Relaxed structures: In0.125Ga0.875As0.625Sb0.375/In0.375Ga0.625As0.5625Sb0.4375 on InP(001)

Each layer is strained to the substrate's lattice, and an alloy is one quasirandom cell.

A superlattice of the two layers (As31Ga37In11Sb17), relaxed in r2SCAN:
96
Lattice="8.3226 0 0 0 8.3226 0 0 0 36.0224" pbc="T T T"
Ga 4.191 0.088 0.713
Ga 8.295 0.105 0.691
Ga 4.168 4.073 0.832
Ga 8.32 4.065 0.781
As 2.068 0.048 2.07
As 6.256 0.046 2.097
As 2.062 4.111 2.201
As 6.264 4.117 2.189
Ga 6.31 6.279 3.447
Ga 2 6.288 3.476
Ga 2.075 2.028 3.596
Ga 6.251 2.041 3.564
As 8.291 6.345 4.904
As 4.193 1.984 4.953
As 8.298 1.987 4.953
Sb 4.18 6.324 4.974
Ga 8.242 0.001 6.417
In 8.253 4.176 6.418
Ga 4.263 0.108 6.536
In 4.252 4.045 6.556
Sb 2.052 0.041 7.991
As 6.289 0.035 7.974
Sb 2.044 4.132 8.188
As 6.298 4.138 8.165
Ga 6.252 6.291 9.419
Ga 6.344 2.042 9.521
Ga 2.082 6.303 9.593
Ga 1.952 2.027 9.706
Sb 4.188 2.041 11.088
As 8.267 2.048 11.109
Sb 4.205 6.284 11.088
Sb 8.283 6.276 11.09
Ga 8.289 4.064 12.55
Ga 8.293 0.097 12.621
Ga 4.177 4.16 12.621
Ga 4.175 0.004 12.725
As 2.055 4.136 13.943
As 2.038 0.026 14.044
As 6.25 4.137 13.99
As 6.27 0.027 14.068
Ga 2.079 2.124 15.424
Ga 6.227 2.108 15.434
Ga 1.976 6.2 15.353
Ga 6.331 6.219 15.363
As 4.16 2.11 16.831
As 8.306 2.179 16.775
As 8.309 6.133 16.818
Sb 4.159 6.234 16.848
In 0.013 0.02 18.269
Ga 4.122 0.123 18.285
Ga 4.18 4.06 18.347
Ga 8.283 4.12 18.291
As 2.062 4.1 19.62
As 2.173 0.084 19.726
As 6.232 4.09 19.803
Sb 6.127 0.038 19.973
In 2.125 6.223 21.128
Ga 6.184 6.068 21.285
In 2.102 2.132 21.365
Ga 6.204 2.223 21.48
As 8.254 2.149 22.84
Sb 8.276 6.216 22.819
As 4.208 2.227 22.984
Sb 4.186 6.102 22.965
In 4.195 0.086 24.506
In 8.28 0.116 24.459
In 0.087 4.086 24.584
Ga 4.082 4.077 24.622
As 2.167 4.096 26.188
Sb 6.165 4.119 26.206
Sb 2.056 0.019 26.27
Sb 6.263 0.036 26.337
Ga 2.039 6.086 27.669
Ga 2.113 2.191 27.777
Ga 6.318 6.191 27.779
Ga 6.216 2.128 27.883
As 0.018 2.214 29.148
As 0.034 6.083 29.154
As 4.149 2.124 29.264
Sb 4.155 6.215 29.27
In 0.06 0.004 30.57
Ga 4.102 0.118 30.695
Ga 8.302 4.122 30.7
Ga 4.191 4.061 30.794
As 2.148 0.08 32.126
As 2.064 4.097 32.051
As 6.261 4.093 32.228
Sb 6.185 0.036 32.289
In 2.102 6.225 33.541
Ga 6.231 6.109 33.661
In 2.087 2.12 33.78
Ga 6.246 2.18 33.857
As 4.237 2.13 35.33
As 8.255 2.119 35.302
Sb 4.216 6.193 35.307
Sb 8.276 6.215 35.275
